Relaxed point defects in ScNi4Ge2 (P42/mnm)

Each is one defect in a periodic cell, named by the atoms that it adds and removes. Nearby atoms may have rearranged, and its site needn't be the most stable one. Unless it was free, the lattice is the bulk crystal's, which may come from another functional.

One interstitial P atom (Ge24Ni48PSc12), relaxed in r2SCAN with the lattice free:
85
Lattice="-7.0865 -7.0645 0 -7.099 7.077 0 0 0 -11.1923" pbc="T T T"
Ni -6.034 4.257 -11.152
Ni -8.087 -4.181 -11.02
Ni -6.64 -5.936 -9.337
P -6.468 -3.841 -9.337
Sc -3.576 -3.565 -9.337
Sc -10.776 -3.334 -9.337
Ni -7.649 -2.112 -9.337
Ge -12.793 -1.27 -9.337
Ge -5.394 -1.313 -9.337
Ni -2.602 -0.756 -9.337
Ni -9.487 -0.593 -9.337
Ni -11.436 0.686 -9.337
Ni -4.505 0.818 -9.337
Ge -1.87 1.425 -9.337
Ge -8.638 1.58 -9.337
Ni -6.464 2.479 -9.337
Ni -7.795 4.597 -9.337
Ni -8.087 -4.181 -7.655
Ni -5.87 -2.885 -7.483
Ge -9.087 -1.993 -7.474
Ni -11.254 -1.07 -7.473
Sc -7.089 0.032 -7.46
Ge -5.128 2.077 -7.455
Ni -8.165 2.919 -7.462
Ni -6.034 4.257 -7.523
Ge -2.049 -2.039 -7.445
Ni -4.163 -1.023 -7.385
Ni -9.949 1.091 -7.422
Ge -12.171 1.882 -7.442
Ni -2.962 1.177 -7.337
Sc -0.112 -0.103 -7.215
Ge -8.602 -5.428 -5.597
Ni -6.418 -4.627 -5.623
Sc -10.618 -3.512 -5.591
Sc -3.575 -3.522 -5.611
Ni -7.702 -2.462 -5.643
Ge -5.564 -1.514 -5.58
Ni -9.499 -0.619 -5.593
Ni -2.44 -0.568 -5.582
Ni -4.691 0.664 -5.591
Ge -8.64 1.583 -5.585
Ni -6.48 2.5 -5.601
Ni -7.736 4.676 -5.582
Ge -5.516 5.493 -5.589
Ni -11.718 0.598 -5.535
Ge -5.084 -5.049 -3.741
Ni -8.138 -4.14 -3.741
Ni -5.983 -2.894 -3.741
Ge -9.023 -1.994 -3.741
Ge -2.025 -1.957 -3.741
Ni -11.208 -1.143 -3.741
Ni -4.185 -1.051 -3.741
Sc -14.165 0.022 -3.741
Sc -7.101 0.046 -3.741
Ni -10.008 1.097 -3.741
Ni -2.922 1.146 -3.741
Ge -5.101 2.026 -3.741
Ni -8.222 2.952 -3.741
Ni -6.011 4.169 -3.741
Ge -8.602 -5.428 -1.885
Ni -6.418 -4.627 -1.859
Sc -10.618 -3.512 -1.891
Sc -3.575 -3.522 -1.871
Ge -5.564 -1.514 -1.903
Ni -9.499 -0.619 -1.889
Ni -2.44 -0.568 -1.9
Ni -11.718 0.598 -1.948
Ni -4.691 0.664 -1.891
Ge -8.64 1.583 -1.897
Ni -6.48 2.5 -1.881
Ni -7.736 4.676 -1.9
Ge -5.516 5.493 -1.893
Ni -7.702 -2.462 -1.839
Sc -0.112 -0.103 -0.267
Ni -4.163 -1.023 -0.097
Ni -9.949 1.091 -0.06
Ni -2.962 1.177 -0.145
Ni -5.87 -2.885 0.001
Ge -9.087 -1.993 -0.008
Ge -2.049 -2.039 -0.037
Ni -11.254 -1.07 -0.009
Sc -7.089 0.032 -0.022
Ge -12.171 1.882 -0.04
Ge -5.128 2.077 -0.028
Ni -8.165 2.919 -0.02
